Relaxed crystal structures

WS2 (P-6m2), relaxed in r2SCAN+D4:
{"group": "P-6m2", "cell": {"a": 3.171, "c": 6.847}, "sites": [["W", "1a", 0, 0, 0], ["S", "2h", "1/3", "2/3", 0.228]]}

Cu2S (P4212), relaxed in r2SCAN+D4:
{"group": "P42_12", "cell": {"a": 4.936, "c": 4.023}, "sites": [["Cu", "4e", 0.3112, 0.3112, 0], ["S", "2c", 0, 0.5, 0.3173]]}

WS4 (Cm), relaxed in r2SCAN+D4:
{"group": "Cm", "cell": {"a": 5.516, "b": 9.621, "c": 11.887, "beta": 96.36}, "sites": [["W", "2a", 0.3333, 0, 0], ["W", "4b", 0.3334, 0.3337, 0.0003], ["S", "2a", 0.032, 0, 0.1319], ["S", "4b", 0.0305, 0.3329, 0.1314], ["S", "2a", 0.968, 0, 0.8686], ["S", "4b", 0.9684, 0.3329, 0.8688], ["S", "2a", 0.2791, 0, 0.6107], ["S", "2a", 0.6976, 0, 0.3913], ["S", "4b", 0.0351, 0.1627, 0.5874], ["S", "4b", 0.9415, 0.1627, 0.4145]]}

WS4 (C2), relaxed in r2SCAN+D4:
{"group": "C2", "cell": {"a": 9.657, "b": 5.523, "c": 11.824, "beta": 88.04}, "sites": [["W", "2a", 0, 0.3333, 0], ["W", "4c", 0.3332, 0.3337, 0], ["S", "4c", -0.0058, -0.0008, 0.1311], ["S", "4c", 0.3282, -0.0006, 0.1313], ["S", "4c", 0.6611, 0.0005, 0.1311], ["S", "4c", 0.3398, 0.2775, 0.4099], ["S", "4c", 0.3518, 0.3212, 0.583], ["S", "4c", 0.365, 0.6875, 0.6083]]}

WS4 (C2), relaxed in r2SCAN+D4:
{"group": "C2", "cell": {"a": 9.651, "b": 5.522, "c": 12.12, "beta": 103.24}, "sites": [["W", "2a", 0, 0.6667, 0], ["W", "4c", 0.3333, 0.6667, 0], ["S", "4c", 0.0378, 0.0009, 0.1314], ["S", "4c", 0.371, 0.0002, 0.1313], ["S", "4c", 0.7047, 0.0003, 0.1316], ["S", "4c", 0.3098, 0.7785, 0.4097], ["S", "4c", 0.3792, 0.8218, 0.5831], ["S", "4c", 0.401, 0.1881, 0.6086]]}

WS4 (C2), relaxed in r2SCAN+D4:
{"group": "C2", "cell": {"a": 9.651, "b": 5.521, "c": 12.347, "beta": 72.77}, "sites": [["W", "2a", 0, 0.6667, 0], ["W", "4c", 0.3332, 0.6667, 0.0005], ["S", "4c", 0.9506, 0.0003, 0.1316], ["S", "4c", 0.2834, 0.0014, 0.1315], ["S", "4c", 0.6166, -0.0002, 0.1314], ["S", "4c", 0.37, 0.7785, 0.4097], ["S", "4c", 0.3237, 0.8218, 0.5832], ["S", "4c", 0.3286, 0.1882, 0.6087]]}
